Relaxed crystal structures

HfTaP2 (Pmmn), relaxed in r2SCAN:
{"group": "Pmmn", "origin": 2, "cell": {"a": 3.485, "b": 3.427, "c": 11.034}, "sites": [["Ta", "2a", 0.25, 0.25, 0.1597], ["Hf", "2b", 0.25, 0.75, 0.586], ["P", "2a", 0.25, 0.25, 0.9236], ["P", "2b", 0.25, 0.75, 0.3346]]}

TiTaP2 (R-3m), relaxed in r2SCAN:
{"group": "R-3m", "cell": {"a": 3.464, "c": 37.808}, "sites": [["Ti", "6c", 0, 0, 0.3053], ["Ta", "6c", 0, 0, 0.2217], ["P", "6c", 0, 0, 0.0682], ["P", "6c", 0, 0, 0.1485]]}

TiTaP2 (R-3m), relaxed in r2SCAN:
{"group": "R-3m", "cell": {"a": 3.362, "c": 41.126}, "sites": [["Ta", "6c", 0, 0, 0.3069], ["Ti", "6c", 0, 0, 0.2278], ["P", "6c", 0, 0, 0.0651], ["P", "6c", 0, 0, 0.4737]]}
